Relaxed structures: Ibam Ba2ZnSb2(010) on Pbca HfO2(001)

2 cells of Ba2ZnSb2(010) on 2 of HfO2(001), with [10-1] along [010]; the film is strained by +1.8% and −1.7% in the plane and +0.3% along its normal. The learned potential PET-MAD placed the film on the substrate, for up to three pairs of terminations. DFT then relaxed up to 6 Å on each side of the interface, with the rest of the substrate held and the rest of the film rigid, and the same atoms of each slab alone.

The interface (32 Ba, 56 Hf, 112 O, 32 Sb and 16 Zn atoms), relaxed in r2SCAN+rVV10:
248
Lattice="0 9.9676 0 -10.074 0 0 0 0 60.48" pbc="T T F"
O -7.454 4.955 7.664
O -2.417 4.955 7.664
O -5.141 9.943 7.667
O -0.104 9.943 7.667
O -9.768 2.807 7.928
O -4.731 2.807 7.928
O -7.86 7.791 7.927
O -2.823 7.791 7.927
Hf -6.286 3.776 8.691
Hf -1.249 3.776 8.691
Hf -6.305 8.76 8.693
Hf -1.268 8.76 8.693
Hf -9.107 1.214 8.867
Hf -4.07 1.214 8.867
Hf -8.519 6.196 8.866
Hf -3.482 6.196 8.866
O -7.177 2.089 9.274
O -2.14 2.089 9.274
O -5.412 7.073 9.273
O -0.374 7.073 9.273
O -9.982 4.8 9.991
O -4.945 4.8 9.991
O -7.644 9.782 9.992
O -2.607 9.782 9.992
O -7.476 4.78 10.17
O -2.439 4.78 10.17
O -5.113 9.766 10.17
O -0.076 9.766 10.17
O -9.649 2.192 10.629
O -4.612 2.192 10.629
O -7.979 7.175 10.628
O -2.942 7.175 10.628
Hf -6.386 1.139 11.143
Hf -1.349 1.139 11.143
Hf -6.202 6.123 11.14
Hf -1.165 6.123 11.14
Hf -8.776 3.841 11.525
Hf -3.739 3.841 11.525
Hf -8.851 8.825 11.525
Hf -3.814 8.825 11.525
O -6.966 2.874 12.021
O -1.929 2.874 12.021
O -5.626 7.86 12.021
O -0.589 7.86 12.021
O -7.599 0.21 12.571
O -2.562 0.21 12.571
O -10.028 5.194 12.57
O -4.991 5.194 12.57
O -5.088 0.265 12.741
O -0.051 0.265 12.741
O -7.502 5.249 12.74
O -2.465 5.249 12.74
O -9.412 2.902 13.321
O -4.375 2.902 13.321
O -8.218 7.885 13.321
O -3.181 7.885 13.321
Hf -6.267 3.836 13.783
Hf -1.23 3.836 13.783
Hf -6.325 8.819 13.783
Hf -1.288 8.819 13.783
Hf -8.786 1.148 14.149
Hf -3.749 1.148 14.149
Hf -8.844 6.132 14.149
Hf -3.807 6.132 14.149
O -6.893 2.082 14.611
O -1.856 2.082 14.611
O -5.699 7.066 14.611
O -0.662 7.066 14.611
O -7.568 4.749 15.208
O -2.531 4.749 15.208
O -10.062 9.733 15.208
O -5.025 9.733 15.208
O -5.049 4.749 15.331
O -0.012 4.749 15.331
O -7.543 9.733 15.331
O -2.506 9.733 15.331
O -9.412 2.082 15.928
O -4.375 2.082 15.928
O -8.218 7.066 15.928
O -3.181 7.066 15.928
Hf -6.267 1.148 16.39
Hf -1.23 1.148 16.39
Hf -6.325 6.132 16.39
Hf -1.288 6.132 16.39
Hf -8.786 3.836 16.756
Hf -3.749 3.836 16.756
Hf -8.844 8.819 16.756
Hf -3.807 8.819 16.756
O -6.893 2.902 17.218
O -1.856 2.902 17.218
O -5.699 7.885 17.218
O -0.662 7.885 17.218
O -7.568 0.234 17.815
O -2.531 0.234 17.815
O -10.062 5.218 17.815
O -5.025 5.218 17.815
O -5.049 0.234 17.938
O -0.012 0.234 17.938
O -7.543 5.218 17.938
O -2.506 5.218 17.938
O -9.412 2.902 18.535
O -4.375 2.902 18.535
O -8.218 7.885 18.535
O -3.181 7.885 18.535
Hf -6.267 3.836 18.997
Hf -1.23 3.836 18.997
Hf -6.325 8.819 18.997
Hf -1.288 8.819 18.997
Hf -8.786 1.148 19.363
Hf -3.749 1.148 19.363
Hf -8.844 6.132 19.363
Hf -3.807 6.132 19.363
O -6.893 2.082 19.825
O -1.856 2.082 19.825
O -5.699 7.066 19.825
O -0.662 7.066 19.825
O -7.612 4.72 20.395
O -2.565 4.716 20.409
O -10.024 9.704 20.408
O -4.989 9.704 20.399
O -5.083 4.776 20.583
O -0.048 4.762 20.579
O -2.481 9.742 20.566
O -7.508 9.759 20.589
O -9.465 2.092 21.124
O -4.417 2.1 21.137
O -8.165 7.094 21.118
O -3.141 7.066 21.139
Hf -1.212 1.134 21.614
Hf -6.265 1.157 21.633
Hf -1.298 6.118 21.626
Hf -6.328 6.166 21.63
Hf -8.87 3.832 21.976
Hf -3.839 3.87 21.994
Hf -8.723 8.848 22.011
Hf -3.76 8.811 21.967
O -2.058 2.772 22.548
O -7.041 2.855 22.452
O -5.573 7.849 22.5
O -0.455 7.779 22.482
O -9.994 0.197 23.031
O -4.985 0.209 22.992
O -7.626 5.2 22.969
O -2.577 5.169 23.03
O -2.451 0.159 23.097
O -0.053 5.167 23.14
O -7.505 0.26 23.192
O -5.085 5.239 23.159
O -9.595 2.85 23.815
O -4.623 2.935 23.792
O -2.97 7.848 23.815
O -7.97 7.887 23.782
Hf -6.514 3.82 24.216
Hf -1.076 8.753 24.212
Hf -3.728 1.268 24.343
Hf -1.414 3.793 24.308
Hf -8.797 6.226 24.429
Hf -6.081 8.84 24.361
Hf -8.843 1.184 24.616
Hf -3.748 6.189 24.557
O -7.173 2.224 25.175
O -2.222 2.221 25.231
O -5.399 7.196 25.175
O -0.312 7.192 25.177
O -7.496 5.133 25.437
O -0.281 0.131 25.467
O -4.913 0.204 25.477
O -2.279 5.184 25.472
Ba -6.037 1.486 27.541
Ba -1.557 1.019 27.588
Ba -6.402 5.983 27.628
Ba -1.076 6.372 27.602
Sb -8.274 8.897 27.571
Sb -9.21 3.465 27.768
Sb -3.731 3.887 28.116
Sb -3.751 8.366 28.061
Zn -8.802 1.18 29.362
Zn -6.191 8.713 29.403
Zn -1.258 3.677 29.5
Zn -3.726 6.158 29.618
Sb -6.539 0.988 30.999
Sb -0.97 1.363 31.032
Sb -1.417 5.9 31.139
Sb -6.071 6.457 31.107
Ba -8.565 3.895 31.402
Ba -8.97 8.439 31.414
Ba -3.993 3.428 31.506
Ba -3.505 8.887 31.478
Ba -6.494 0.947 34.652
Ba -0.991 1.413 34.651
Ba -1.457 5.931 34.652
Ba -6.028 6.397 34.651
Sb -3.983 3.463 35.031
Sb -8.54 3.881 35.033
Sb -9.02 8.447 35.031
Sb -3.503 8.864 35.033
Zn -3.739 1.179 36.588
Zn -6.259 3.671 36.61
Zn -8.776 6.163 36.588
Zn -1.222 8.655 36.61
Sb -1.463 0.97 38.166
Sb -6.021 1.389 38.166
Sb -6.5 5.954 38.166
Sb -0.984 6.373 38.166
Ba -9.011 3.439 38.546
Ba -3.508 3.905 38.546
Ba -3.974 8.423 38.546
Ba -8.545 8.888 38.546
Ba -1.457 0.947 41.762
Ba -6.028 1.413 41.762
Ba -6.494 5.931 41.762
Ba -0.991 6.397 41.762
Sb -9.02 3.463 42.142
Sb -3.503 3.881 42.143
Sb -3.983 8.447 42.142
Sb -8.54 8.864 42.143
Zn -8.776 1.179 43.698
Zn -1.222 3.671 43.721
Zn -3.739 6.163 43.698
Zn -6.259 8.655 43.721
Sb -6.5 0.97 45.276
Sb -0.984 1.389 45.277
Sb -1.463 5.954 45.276
Sb -6.021 6.373 45.277
Ba -3.974 3.439 45.657
Ba -8.545 3.905 45.657
Ba -9.011 8.423 45.657
Ba -3.508 8.888 45.657
Ba -6.493 0.949 48.822
Ba -0.99 1.422 48.821
Ba -1.456 5.933 48.822
Ba -6.027 6.406 48.821
Sb -3.964 3.469 49.248
Sb -8.551 3.885 49.249
Sb -9.001 8.453 49.248
Sb -3.514 8.869 49.249
Zn -3.739 1.187 50.752
Zn -6.254 3.682 50.766
Zn -8.775 6.171 50.752
Zn -1.217 8.666 50.766
Sb -1.444 0.983 52.325
Sb -6.034 1.394 52.324
Sb -6.481 5.967 52.325
Sb -0.997 6.378 52.324
Ba -8.966 3.482 52.681
Ba -3.544 3.872 52.682
Ba -3.929 8.466 52.681
Ba -8.581 8.856 52.682

The strained slab of Ibam Ba2ZnSb2(010) alone (32 Ba, 32 Sb and 16 Zn atoms), relaxed in r2SCAN+rVV10:
80
Lattice="0 9.9676 0 -10.074 0 0 0 0 38.4" pbc="T T F"
Ba -1.409 0.979 6.673
Ba -6.079 1.357 6.673
Ba -6.448 5.964 6.673
Ba -1.042 6.341 6.674
Sb -8.988 3.47 7.014
Sb -3.537 3.849 7.013
Sb -3.951 8.454 7.013
Sb -8.574 8.834 7.014
Zn -8.781 1.167 8.564
Zn -1.226 3.66 8.578
Zn -3.745 6.151 8.562
Zn -6.262 8.644 8.578
Sb -6.489 0.958 10.119
Sb -1 1.376 10.119
Sb -1.452 5.942 10.119
Sb -6.037 6.36 10.118
Ba -3.972 3.425 10.502
Ba -8.554 3.891 10.505
Ba -9.008 8.409 10.503
Ba -3.516 8.874 10.504
Ba -6.496 0.924 13.7
Ba -0.993 1.391 13.7
Ba -1.458 5.908 13.7
Ba -6.03 6.374 13.7
Sb -3.984 3.44 14.08
Sb -8.541 3.858 14.081
Sb -9.021 8.424 14.08
Sb -3.505 8.842 14.081
Zn -3.741 1.156 15.636
Zn -8.778 6.14 15.636
Zn -6.26 3.649 15.659
Zn -1.223 8.632 15.659
Sb -1.464 0.948 17.214
Sb -6.023 1.366 17.215
Sb -6.501 5.931 17.214
Sb -0.986 6.35 17.215
Ba -9.013 3.416 17.595
Ba -3.51 3.882 17.595
Ba -3.976 8.4 17.595
Ba -8.547 8.866 17.595
Ba -1.458 0.924 20.811
Ba -6.03 1.391 20.811
Ba -6.496 5.908 20.811
Ba -0.993 6.374 20.811
Sb -9.021 3.44 21.191
Sb -3.505 3.858 21.192
Sb -3.984 8.424 21.191
Sb -8.541 8.842 21.192
Zn -8.778 1.156 22.747
Zn -3.741 6.14 22.747
Zn -1.223 3.649 22.769
Zn -6.26 8.632 22.769
Sb -6.501 0.948 24.325
Sb -0.986 1.366 24.325
Sb -1.464 5.931 24.325
Sb -6.023 6.35 24.325
Ba -3.976 3.416 24.705
Ba -8.547 3.882 24.705
Ba -9.013 8.4 24.705
Ba -3.51 8.866 24.705
Ba -6.494 0.926 27.871
Ba -0.991 1.4 27.869
Ba -1.457 5.91 27.871
Ba -6.028 6.383 27.869
Sb -3.966 3.447 28.296
Sb -8.553 3.863 28.298
Sb -9.003 8.43 28.296
Sb -3.516 8.846 28.298
Zn -3.74 1.164 29.801
Zn -6.256 3.659 29.815
Zn -8.777 6.148 29.801
Zn -1.219 8.643 29.815
Sb -1.446 0.96 31.374
Sb -6.036 1.371 31.372
Sb -6.483 5.944 31.374
Sb -0.999 6.355 31.372
Ba -8.968 3.459 31.73
Ba -3.546 3.85 31.731
Ba -3.931 8.443 31.73
Ba -8.583 8.833 31.731
